Relaxed structures: Fm-3m CoSi2(110) on P63mc CuI(11-20)

8 cells of CoSi2(110) on 3 of CuI(11-20), with [1-10] along [1-100]; the film is strained by −1.6% and −2.7% in the plane and +1.7% along its normal. The learned potential PET-MAD placed the film on the substrate, for up to three pairs of terminations. DFT then relaxed up to 6 Å on each side of the interface, with the rest of the substrate held and the rest of the film rigid, and the same atoms of each slab alone.

The interface (56 Co, 54 Cu, 54 I and 112 Si atoms), relaxed in r2SCAN+rVV10:
276
Lattice="0 7.3022 0 -20.8918 0 0 0 0 44.8" pbc="T T F"
I -19.58 2.45 7.119
I -12.616 2.45 7.119
I -5.652 2.45 7.119
I -16.089 4.864 7.127
I -9.125 4.864 7.127
I -2.161 4.864 7.127
Cu -17.438 3.116 8.381
Cu -10.474 3.116 8.381
Cu -3.51 3.116 8.381
Cu -13.948 4.194 8.403
Cu -6.985 4.194 8.403
Cu -0.021 4.194 8.403
Cu -20.79 1.648 9.177
Cu -13.826 1.648 9.177
Cu -6.862 1.648 9.177
Cu -17.31 5.674 9.178
Cu -10.346 5.674 9.178
Cu -3.382 5.674 9.178
I -16.303 1.029 9.342
I -9.339 1.029 9.342
I -2.375 1.029 9.342
I -19.785 6.29 9.345
I -12.821 6.29 9.345
I -5.857 6.29 9.345
Cu -17.312 2.435 11.206
Cu -10.348 2.435 11.206
Cu -3.384 2.435 11.206
Cu -20.792 4.87 11.199
Cu -13.828 4.87 11.199
Cu -6.864 4.87 11.199
I -19.891 2.471 11.459
I -12.927 2.471 11.459
I -5.963 2.471 11.459
I -16.41 4.836 11.456
I -9.446 4.836 11.456
I -2.482 4.836 11.456
I -16.509 1.217 13.488
Cu -13.926 1.217 13.488
I -9.545 1.217 13.488
Cu -6.962 1.217 13.488
I -2.581 1.217 13.488
Cu 0.002 1.217 13.488
I -19.991 6.085 13.488
Cu -17.408 6.085 13.488
I -13.027 6.085 13.488
Cu -10.444 6.085 13.488
I -6.063 6.085 13.488
Cu -3.48 6.085 13.488
I -19.991 2.434 15.596
Cu -17.408 2.434 15.596
I -13.027 2.434 15.596
Cu -10.444 2.434 15.596
I -6.063 2.434 15.596
Cu -3.48 2.434 15.596
I -16.509 4.868 15.596
Cu -13.926 4.868 15.596
I -9.545 4.868 15.596
Cu -6.962 4.868 15.596
I -2.581 4.868 15.596
Cu 0.002 4.868 15.596
I -16.509 1.217 17.704
Cu -13.926 1.217 17.704
I -9.545 1.217 17.704
Cu -6.962 1.217 17.704
I -2.581 1.217 17.704
Cu 0.002 1.217 17.704
I -19.991 6.085 17.704
Cu -17.408 6.085 17.704
I -13.027 6.085 17.704
Cu -10.444 6.085 17.704
I -6.063 6.085 17.704
Cu -3.48 6.085 17.704
I -6.007 2.45 19.72
I -16.455 4.858 19.724
I -19.975 2.446 19.774
Cu -3.417 2.445 19.839
Cu -10.461 2.45 19.779
Cu -13.866 4.865 19.843
I -9.529 4.864 19.776
Cu -0.014 4.86 19.784
Cu -17.375 2.388 19.886
I -13.034 2.393 19.866
Cu -6.929 4.915 19.887
I -2.587 4.917 19.869
Cu -6.935 0.815 21.487
Cu -17.38 6.508 21.48
Cu -0.225 1.029 21.619
Cu -10.671 6.29 21.614
I -9.439 1.203 21.751
I -19.884 6.116 21.751
Cu -13.836 1.101 21.997
Cu -3.395 6.219 21.992
I -2.697 1.378 22.092
I -16.409 1.461 22.122
I -13.143 5.94 22.091
I -5.966 5.858 22.118
I -6.161 2.293 23.523
I -16.608 5.038 23.524
I -20.144 2.195 23.754
I -9.697 5.139 23.756
I -12.263 2.163 23.893
I -1.816 5.17 23.894
Cu -17.749 1.799 24.589
Cu -7.303 5.54 24.59
Cu -8.266 1.802 25.127
Cu -18.712 5.537 25.127
Cu -2.994 1.818 25.214
Cu -13.44 5.52 25.215
Co -10.852 1.819 26.096
Co -5.608 1.865 26.057
Co -0.36 1.851 26.076
Co -16.054 5.475 26.057
Co -10.806 5.487 26.076
Co -0.405 5.52 26.097
Si -17.421 0.037 26.273
Si -14.688 0.025 26.289
Si -6.975 0 26.273
Si -4.242 0.012 26.29
Si -9.458 0.053 26.317
Si -1.726 0.078 26.329
Co -16.05 1.827 26.286
Si -17.415 3.613 26.313
Si -14.703 3.641 26.31
Si -9.475 3.589 26.344
Si -1.718 3.614 26.321
Si -19.92 3.75 26.344
Si -12.165 3.724 26.321
Si -6.969 3.726 26.313
Si -4.257 3.697 26.311
Co -5.604 5.511 26.286
Si -19.904 7.286 26.317
Si -12.171 7.261 26.329
Si -20.006 1.839 28.128
Si -12.071 1.826 28.146
Si -6.849 1.845 28.132
Si -4.34 1.853 28.128
Si -17.294 5.495 28.132
Si -14.786 5.487 28.127
Si -9.561 5.501 28.128
Si -1.625 5.513 28.146
Co -18.657 0.023 28.191
Co -13.416 0.009 28.193
Co -8.211 0.014 28.191
Co -2.97 0.028 28.194
Si -17.306 1.835 28.224
Si -14.765 1.826 28.193
Si -9.566 1.83 28.174
Si -1.614 1.846 28.178
Co -13.407 3.645 28.176
Co -18.668 3.66 28.199
Co -8.222 3.68 28.199
Co -2.961 3.694 28.176
Si -20.012 5.509 28.173
Si -12.06 5.493 28.178
Si -6.86 5.504 28.223
Si -4.319 5.513 28.193
Si -19.918 0.026 30.098
Si -17.364 0.013 30.082
Si -14.698 0.013 30.092
Si -12.144 0.018 30.094
Si -9.472 0.012 30.098
Si -6.918 0.024 30.082
Si -4.252 0.024 30.092
Si -1.698 0.019 30.094
Co -16.027 1.843 30.108
Co -10.809 1.84 30.074
Co -0.361 1.847 30.07
Co -5.584 1.851 30.057
Si -19.924 3.671 30.107
Si -17.366 3.668 30.088
Si -14.692 3.666 30.087
Si -12.144 3.664 30.094
Si -9.478 3.669 30.107
Si -6.92 3.672 30.088
Si -4.246 3.673 30.087
Si -1.698 3.676 30.094
Co -16.03 5.488 30.057
Co -10.807 5.492 30.07
Co -5.581 5.497 30.107
Co -0.363 5.5 30.073
Co -18.639 0.019 31.996
Co -13.416 0.019 31.996
Co -8.193 0.019 31.996
Co -2.97 0.019 31.996
Si -19.977 1.844 31.995
Si -17.302 1.844 31.996
Si -14.754 1.844 31.995
Si -12.079 1.844 31.996
Si -9.531 1.844 31.995
Si -6.856 1.844 31.996
Si -4.308 1.844 31.995
Si -1.633 1.844 31.996
Co -18.639 3.67 31.996
Co -13.416 3.67 31.996
Co -8.193 3.67 31.996
Co -2.97 3.67 31.996
Si -19.977 5.495 31.995
Si -17.302 5.495 31.996
Si -14.754 5.495 31.995
Si -12.079 5.495 31.996
Si -9.531 5.495 31.995
Si -6.856 5.495 31.996
Si -4.308 5.495 31.995
Si -1.633 5.495 31.996
Si -19.92 0.017 33.869
Si -17.359 0.016 33.872
Si -14.697 0.017 33.869
Si -12.136 0.016 33.872
Si -9.474 0.017 33.869
Si -6.913 0.016 33.872
Si -4.251 0.017 33.869
Si -1.69 0.016 33.872
Co -16.029 1.841 33.922
Co -10.806 1.841 33.922
Co -5.583 1.841 33.922
Co -0.36 1.841 33.922
Si -19.92 3.668 33.869
Si -17.359 3.667 33.872
Si -14.697 3.668 33.869
Si -12.136 3.667 33.872
Si -9.474 3.668 33.869
Si -6.913 3.667 33.872
Si -4.251 3.668 33.869
Si -1.69 3.667 33.872
Co -16.029 5.492 33.922
Co -10.806 5.492 33.922
Co -5.583 5.492 33.922
Co -0.36 5.492 33.922
Co -18.645 0.017 35.739
Co -13.422 0.017 35.739
Co -8.199 0.017 35.739
Co -2.976 0.017 35.739
Co -18.645 3.669 35.739
Co -13.422 3.669 35.739
Co -8.199 3.669 35.739
Co -2.976 3.669 35.739
Si -19.988 1.844 35.833
Si -17.298 1.844 35.829
Si -14.764 1.844 35.833
Si -12.075 1.844 35.829
Si -9.542 1.844 35.833
Si -6.852 1.844 35.829
Si -4.319 1.844 35.833
Si -1.629 1.844 35.829
Si -19.988 5.495 35.833
Si -17.298 5.495 35.829
Si -14.764 5.495 35.833
Si -12.075 5.495 35.829
Si -9.542 5.495 35.833
Si -6.852 5.495 35.829
Si -4.319 5.495 35.833
Si -1.629 5.495 35.829
Si -19.903 0.02 37.655
Si -17.39 0.019 37.66
Si -14.68 0.02 37.655
Si -12.166 0.019 37.66
Si -9.457 0.02 37.655
Si -6.944 0.019 37.66
Si -4.234 0.02 37.655
Si -1.721 0.019 37.66
Co -16.035 1.844 37.716
Co -10.812 1.844 37.716
Co -5.589 1.844 37.716
Co -0.366 1.844 37.716
Si -19.903 3.671 37.655
Si -17.39 3.67 37.66
Si -14.68 3.671 37.655
Si -12.166 3.67 37.66
Si -9.457 3.671 37.655
Si -6.944 3.67 37.66
Si -4.234 3.671 37.655
Si -1.721 3.67 37.66
Co -16.035 5.496 37.716
Co -10.812 5.496 37.716
Co -5.589 5.496 37.716
Co -0.366 5.496 37.716

The strained slab of Fm-3m CoSi2(110) alone (56 Co and 112 Si atoms), relaxed in r2SCAN+rVV10:
168
Lattice="0 7.3022 0 -20.8918 0 0 0 0 25.6" pbc="T T F"
Co -16.041 1.848 7.01
Co -10.818 1.847 7.01
Co -5.595 1.848 7.01
Co -0.372 1.848 7.01
Co -16.041 5.498 7.01
Co -10.818 5.499 7.01
Co -5.595 5.499 7.01
Co -0.372 5.499 7.01
Si -19.893 0.022 7.114
Si -17.41 0.022 7.113
Si -14.671 0.022 7.114
Si -12.188 0.022 7.113
Si -9.448 0.022 7.114
Si -6.964 0.022 7.113
Si -4.224 0.022 7.113
Si -1.742 0.022 7.113
Si -19.894 3.673 7.114
Si -17.41 3.673 7.113
Si -14.67 3.673 7.114
Si -12.187 3.673 7.113
Si -9.448 3.673 7.114
Si -6.964 3.673 7.113
Si -4.224 3.673 7.113
Si -1.741 3.673 7.113
Si -20.003 1.847 8.943
Si -17.299 1.848 8.944
Si -14.78 1.848 8.943
Si -12.076 1.847 8.944
Si -9.557 1.847 8.943
Si -6.853 1.848 8.944
Si -4.334 1.848 8.943
Si -1.63 1.847 8.944
Si -20.003 5.499 8.943
Si -17.299 5.498 8.944
Si -14.78 5.498 8.943
Si -12.076 5.499 8.944
Si -9.557 5.499 8.943
Si -6.853 5.499 8.944
Si -4.334 5.499 8.943
Si -1.63 5.499 8.944
Co -18.651 0.022 9.017
Co -13.429 0.022 9.018
Co -8.205 0.022 9.017
Co -2.983 0.022 9.018
Co -18.652 3.673 9.018
Co -13.428 3.673 9.018
Co -8.206 3.673 9.017
Co -2.982 3.673 9.018
Si -19.924 0.022 10.898
Si -17.376 0.022 10.896
Si -14.702 0.022 10.898
Si -12.153 0.022 10.897
Si -9.479 0.022 10.898
Si -6.93 0.022 10.897
Si -4.256 0.022 10.898
Si -1.707 0.022 10.897
Co -16.039 1.847 10.875
Co -10.816 1.847 10.875
Co -5.593 1.847 10.875
Co -0.37 1.847 10.875
Si -19.925 3.673 10.898
Si -17.376 3.673 10.896
Si -14.702 3.673 10.898
Si -12.153 3.673 10.897
Si -9.479 3.673 10.898
Si -6.93 3.673 10.896
Si -4.256 3.673 10.898
Si -1.707 3.673 10.897
Co -16.039 5.498 10.875
Co -10.816 5.498 10.875
Co -5.593 5.498 10.875
Co -0.37 5.498 10.875
Co -18.649 0.022 12.8
Co -13.426 0.022 12.8
Co -8.203 0.022 12.8
Co -2.98 0.022 12.8
Si -19.987 1.847 12.8
Si -17.312 1.847 12.8
Si -14.764 1.847 12.8
Si -12.09 1.847 12.8
Si -9.541 1.847 12.8
Si -6.867 1.847 12.8
Si -4.318 1.847 12.8
Si -1.644 1.847 12.8
Co -18.649 3.673 12.8
Co -13.426 3.673 12.8
Co -8.203 3.673 12.8
Co -2.98 3.673 12.8
Si -19.987 5.498 12.8
Si -17.312 5.498 12.8
Si -14.764 5.498 12.8
Si -12.09 5.498 12.8
Si -9.541 5.498 12.8
Si -6.867 5.498 12.8
Si -4.318 5.498 12.8
Si -1.644 5.498 12.8
Si -19.93 0.02 14.673
Si -17.369 0.019 14.676
Si -14.707 0.02 14.673
Si -12.146 0.019 14.676
Si -9.484 0.02 14.673
Si -6.923 0.019 14.676
Si -4.261 0.02 14.673
Si -1.7 0.019 14.676
Co -16.039 1.844 14.726
Co -10.816 1.844 14.726
Co -5.593 1.844 14.726
Co -0.37 1.844 14.726
Si -19.93 3.671 14.673
Si -17.369 3.671 14.676
Si -14.707 3.671 14.673
Si -12.146 3.671 14.676
Si -9.484 3.671 14.673
Si -6.923 3.671 14.676
Si -4.261 3.671 14.673
Si -1.7 3.671 14.676
Co -16.039 5.495 14.726
Co -10.816 5.495 14.726
Co -5.593 5.495 14.726
Co -0.37 5.495 14.726
Co -18.655 0.021 16.544
Co -13.432 0.021 16.544
Co -8.209 0.021 16.544
Co -2.986 0.021 16.544
Co -18.655 3.672 16.544
Co -13.432 3.672 16.544
Co -8.209 3.672 16.544
Co -2.986 3.672 16.544
Si -19.998 1.847 16.637
Si -17.308 1.847 16.634
Si -14.775 1.847 16.637
Si -12.085 1.847 16.634
Si -9.552 1.847 16.637
Si -6.863 1.847 16.634
Si -4.329 1.847 16.637
Si -1.64 1.847 16.634
Si -19.998 5.498 16.637
Si -17.308 5.498 16.634
Si -14.775 5.498 16.637
Si -12.085 5.498 16.634
Si -9.552 5.498 16.637
Si -6.863 5.498 16.634
Si -4.329 5.498 16.637
Si -1.64 5.498 16.634
Si -19.913 0.023 18.459
Si -17.4 0.022 18.464
Si -14.69 0.023 18.459
Si -12.177 0.022 18.464
Si -9.467 0.023 18.459
Si -6.954 0.022 18.464
Si -4.244 0.023 18.459
Si -1.731 0.022 18.464
Co -16.046 1.848 18.52
Co -10.822 1.848 18.52
Co -5.6 1.848 18.52
Co -0.377 1.848 18.52
Si -19.913 3.674 18.459
Si -17.4 3.673 18.464
Si -14.69 3.674 18.459
Si -12.177 3.673 18.464
Si -9.467 3.674 18.459
Si -6.954 3.673 18.464
Si -4.244 3.674 18.459
Si -1.731 3.673 18.464
Co -16.046 5.499 18.52
Co -10.822 5.499 18.52
Co -5.6 5.499 18.52
Co -0.377 5.499 18.52
